Relaxed surfaces of La2MgGeO6 (R-3)

Miller indices refer to the conventional cell with roughly a = 5.5 Å, c = 13.3 Å. A slab's termination, or an adsorbate's site, needn't be the most stable one. Unless it was free, the lattice is the bulk crystal's, which may come from another functional.

A (01-15) slab (5 Ge, 10 La, 5 Mg and 30 O atoms), relaxed in r2SCAN+rVV10 with the first 17 atoms held:
50
Lattice="5.5033 0 0 2.7517 9.0954 0 0 0 27.1122" pbc="T T F"
Mg 5.503 6.474 11.742
O 4.224 7.987 12.201
O 3.062 3.204 12.263
La 5.503 3.163 12.328
O 7.093 7.517 12.463
Ge 2.752 8.941 12.903
O 1.162 1.269 13.342
La 2.752 5.623 13.478
O 5.193 5.582 13.542
O 4.031 0.8 13.604
Mg 2.752 2.312 14.063
O 1.472 3.824 14.523
O 3.062 8.137 14.584
La 5.503 8.096 14.649
O 4.341 3.355 14.785
Ge 5.503 4.779 15.224
O 6.665 6.202 15.664
O 5.099 6.817 7.51
Ge 5.517 8.193 8.45
O 4.19 0.077 8.572
La 5.552 4.927 8.954
O 2.387 5.051 8.971
O 1.408 0.021 9.104
Mg 5.462 1.424 9.396
O 4.229 3.012 9.829
O 5.848 7.219 9.968
O 1.454 2.657 10.148
La 2.755 7.292 10.084
Ge 2.746 3.997 10.481
O 3.991 5.377 11.002
O 5.167 0.651 11.224
La 2.718 0.825 11.184
O 6.832 4.986 11.349
La 5.511 1.453 15.785
O 2.412 1.533 15.952
O 4.037 5.73 15.974
Mg 2.689 7.235 16.364
O 6.856 8.76 16.744
O 5.925 3.93 16.894
La 2.845 3.923 17.074
O 4.171 8.423 17.056
Ge 2.656 0.646 17.64
O 3.989 1.889 18.037
La 5.413 6.398 18.073
O 2.331 6.617 18.294
O 1.222 1.629 18.383
Mg 5.403 3.06 18.606
O 4.387 4.627 18.968
La 8.052 8.755 18.986
O 5.712 8.652 19.163

A (02-21) slab (5 Ge, 10 La, 5 Mg and 30 O atoms), relaxed in r2SCAN+rVV10 with the first 17 atoms held:
50
Lattice="5.5033 0 0 -2.7517 9.0022 0 0 0 27.0764" pbc="T T F"
O 1.279 6.847 11.632
Ge 2.752 5.7 11.926
O -1.279 4.553 12.22
La 2.752 8.965 12.511
O -0.311 8.989 12.584
O 1.59 4.458 12.749
Mg 0 3.239 13.099
O 3.914 2.021 13.448
O 3.062 6.492 13.613
La 0 6.516 13.686
O 1.279 1.926 13.978
Ge 2.752 0.779 14.271
O 1.472 8.634 14.565
La 2.752 4.043 14.857
O -0.311 4.067 14.93
O -1.162 8.539 15.095
Mg 2.752 7.32 15.444
O 5.285 0.544 7.973
La 2.939 0.679 8.147
O -1.636 5.543 8.162
Mg 2.798 4.02 8.534
O 1.365 2.729 8.653
O 0.411 7.497 8.863
La 2.82 7.346 9.012
O 4.115 2.748 9.159
Ge 0.095 1.645 9.501
O 1.487 0.459 10.009
La -0.12 4.944 10.039
O 2.334 4.853 10.269
O 4.296 0.505 10.448
Mg 0.046 8.147 10.793
O -1.554 6.897 11.096
O 0.331 2.505 11.185
La 2.744 2.457 11.359
O 1.228 6.01 15.76
O 3.077 1.588 15.951
La 0.006 1.697 16.013
O -1.439 6.067 16.299
Ge -0.011 4.85 16.708
O 1.426 3.657 16.997
La -0.043 8.077 17.201
O 2.378 8.087 17.204
O 4.171 3.735 17.448
Mg 2.803 2.295 17.801
O 1.255 1.013 18.092
O 0.365 5.903 18.222
La 2.716 5.716 18.256
Ge 5.453 0.013 18.745
O 3.946 0.873 18.725
O -2.25 7.638 19.618
